Relaxed structures from a DFT study of GaAs (F-43m); in tension along [111]

They can include metastable forms, forms that only their symmetry keeps from distorting, and reference structures, such as a clean host or a free molecule. Many lattices were held, and may come from another functional.

The crystal (GaAs), relaxed in r2SCAN with its tensile strain held at 1% and its other strains free:
{"group": "R3m", "cell": {"a": 4.003, "c": 9.919}, "sites": [["As", "3a", 0, 0, 0.7505], ["Ga", "3a", 0, 0, 0.9995]]}

The crystal (GaAs), relaxed in r2SCAN with its tensile strain held at 2.5% and its other strains free:
{"group": "R3m", "cell": {"a": 3.993, "c": 10.066}, "sites": [["As", "3a", 0, 0, 0.7511], ["Ga", "3a", 0, 0, 0.9989]]}

The crystal (GaAs), relaxed in r2SCAN with its tensile strain held at 5% and its other strains free:
{"group": "R3m", "cell": {"a": 3.981, "c": 10.312}, "sites": [["As", "3a", 0, 0, 0.2482], ["Ga", "3a", 0, 0, 0.0018]]}

The crystal (GaAs), relaxed in r2SCAN with its tensile strain held at 7.5% and its other strains free:
{"group": "R3m", "cell": {"a": 3.969, "c": 10.557}, "sites": [["As", "3a", 0, 0, 0.2478], ["Ga", "3a", 0, 0, 0.0022]]}

The crystal (GaAs), relaxed in r2SCAN with its tensile strain held at 10% and its other strains free:
{"group": "R3m", "cell": {"a": 3.963, "c": 10.803}, "sites": [["As", "3a", 0, 0, 0.2478], ["Ga", "3a", 0, 0, 0.0022]]}

The crystal (GaAs), relaxed in r2SCAN with its tensile strain held at 12.5% and its other strains free:
{"group": "R3m", "cell": {"a": 3.957, "c": 11.048}, "sites": [["As", "3a", 0, 0, 0.7517], ["Ga", "3a", 0, 0, 0.9983]]}

The crystal (GaAs), relaxed in r2SCAN with its tensile strain held at 17.5% and its other strains free:
{"group": "R3m", "cell": {"a": 3.955, "c": 11.539}, "sites": [["As", "3a", 0, 0, 0.7488], ["Ga", "3a", 0, 0, 0.0012]]}

The crystal (GaAs), relaxed in r2SCAN with its tensile strain held at 15% and its other strains free:
{"group": "R3m", "cell": {"a": 3.955, "c": 11.294}, "sites": [["As", "3a", 0, 0, 0.2496], ["Ga", "3a", 0, 0, 0.0004]]}

The crystal (GaAs), relaxed in PBEsol with its tensile strain held at 1% and its other strains free:
{"group": "R3m", "cell": {"a": 3.996, "c": 9.904}, "sites": [["As", "3a", 0, 0, 0.2495], ["Ga", "3a", 0, 0, 0.0005]]}

The crystal (GaAs), relaxed in PBEsol with its tensile strain held at 2.5% and its other strains free:
{"group": "R3m", "cell": {"a": 3.986, "c": 10.051}, "sites": [["As", "3a", 0, 0, 0.2488], ["Ga", "3a", 0, 0, 0.0012]]}

The crystal (GaAs), relaxed in PBEsol with its tensile strain held at 5% and its other strains free:
{"group": "R3m", "cell": {"a": 3.973, "c": 10.297}, "sites": [["As", "3a", 0, 0, 0.2479], ["Ga", "3a", 0, 0, 0.0021]]}

The crystal (GaAs), relaxed in PBEsol with its tensile strain held at 7.5% and its other strains free:
{"group": "R3m", "cell": {"a": 3.961, "c": 10.542}, "sites": [["As", "3a", 0, 0, 0.2475], ["Ga", "3a", 0, 0, 0.0025]]}

The crystal (GaAs), relaxed in PBEsol with its tensile strain held at 10% and its other strains free:
{"group": "R3m", "cell": {"a": 3.953, "c": 10.787}, "sites": [["As", "3a", 0, 0, 0.2473], ["Ga", "3a", 0, 0, 0.0027]]}

The crystal (GaAs), relaxed in PBEsol with its tensile strain held at 12.5% and its other strains free:
{"group": "R3m", "cell": {"a": 3.946, "c": 11.032}, "sites": [["As", "3a", 0, 0, 0.7523], ["Ga", "3a", 0, 0, 0.9977]]}

The crystal (GaAs), relaxed in PBEsol with its tensile strain held at 15% and its other strains free:
{"group": "R3m", "cell": {"a": 3.943, "c": 11.277}, "sites": [["As", "3a", 0, 0, 0.2485], ["Ga", "3a", 0, 0, 0.0015]]}

The crystal (GaAs), relaxed in PBEsol with its tensile strain held at 17.5% and its other strains free:
{"group": "R3m", "cell": {"a": 3.944, "c": 11.522}, "sites": [["As", "3a", 0, 0, 0.7499], ["Ga", "3a", 0, 0, 0.0001]]}

The crystal (GaAs), relaxed in PBEsol with its tensile strain held at 20% and its other strains free:
{"group": "R3m", "cell": {"a": 3.948, "c": 11.767}, "sites": [["As", "3a", 0, 0, 0.7475], ["Ga", "3a", 0, 0, 0.0025]]}

The crystal (GaAs), relaxed in PBEsol with its tensile strain held at 15.95% and its other strains free:
{"group": "R3m", "cell": {"a": 3.943, "c": 11.37}, "sites": [["As", "3a", 0, 0, 0.2491], ["Ga", "3a", 0, 0, 0.0009]]}

The crystal (GaAs), relaxed in RPBE with its tensile strain held at 1% and its other strains free:
{"group": "R3m", "cell": {"a": 4.099, "c": 10.156}, "sites": [["As", "3a", 0, 0, 0.2496], ["Ga", "3a", 0, 0, 0.0004]]}

The crystal (GaAs), relaxed in RPBE with its tensile strain held at 2.5% and its other strains free:
{"group": "R3m", "cell": {"a": 4.09, "c": 10.306}, "sites": [["As", "3a", 0, 0, 0.249], ["Ga", "3a", 0, 0, 0.001]]}

The crystal (GaAs), relaxed in RPBE with its tensile strain held at 5% and its other strains free:
{"group": "R3m", "cell": {"a": 4.079, "c": 10.558}, "sites": [["As", "3a", 0, 0, 0.2484], ["Ga", "3a", 0, 0, 0.0016]]}

The crystal (GaAs), relaxed in RPBE with its tensile strain held at 7.5% and its other strains free:
{"group": "R3m", "cell": {"a": 4.069, "c": 10.809}, "sites": [["As", "3a", 0, 0, 0.7519], ["Ga", "3a", 0, 0, 0.9981]]}

The crystal (GaAs), relaxed in RPBE with its tensile strain held at 10% and its other strains free:
{"group": "R3m", "cell": {"a": 4.063, "c": 11.06}, "sites": [["As", "3a", 0, 0, 0.7516], ["Ga", "3a", 0, 0, 0.9984]]}

The crystal (GaAs), relaxed in RPBE with its tensile strain held at 12.5% and its other strains free:
{"group": "R3m", "cell": {"a": 4.059, "c": 11.312}, "sites": [["As", "3a", 0, 0, 0.2492], ["Ga", "3a", 0, 0, 0.0008]]}

The crystal (GaAs), relaxed in RPBE with its tensile strain held at 15% and its other strains free:
{"group": "R3m", "cell": {"a": 4.057, "c": 11.563}, "sites": [["As", "3a", 0, 0, 0.7494], ["Ga", "3a", 0, 0, 0.0006]]}

The crystal (GaAs), relaxed in RPBE with its tensile strain held at 17.5% and its other strains free:
{"group": "R3m", "cell": {"a": 4.059, "c": 11.815}, "sites": [["As", "3a", 0, 0, 0.7471], ["Ga", "3a", 0, 0, 0.0029]]}

The crystal (GaAs), relaxed in RPBE with its tensile strain held at 16.25% and its other strains free:
{"group": "R3m", "cell": {"a": 4.058, "c": 11.689}, "sites": [["As", "3a", 0, 0, 0.2517], ["Ga", "3a", 0, 0, 0.9983]]}

The crystal (GaAs), relaxed in RPBE with its tensile strain held at 14.04% and its other strains free:
{"group": "R3m", "cell": {"a": 4.058, "c": 11.467}, "sites": [["As", "3a", 0, 0, 0.7499], ["Ga", "3a", 0, 0, 0.0001]]}
